Relaxed crystal structures

UHfN2 (R-3m), relaxed in HSE06:
{"group": "R-3m", "cell": {"a": 3.247, "c": 17.055}, "sites": [["U", "3a", 0, 0, 0], ["Hf", "3b", 0, 0, 0.5], ["N", "6c", 0, 0, 0.2396]]}

UHf2N4 (Cmcm), relaxed in r2SCAN:
{"group": "Cmcm", "cell": {"a": 3.188, "b": 10.517, "c": 10.54}, "sites": [["U", "4c", 0, 0.3861, 0.25], ["Hf", "8f", 0, 0.1318, 0.0671], ["N", "4b", 0, 0.5, 0], ["N", "4c", 0, 0.0371, 0.25], ["N", "8f", 0, 0.2298, 0.6164]]}
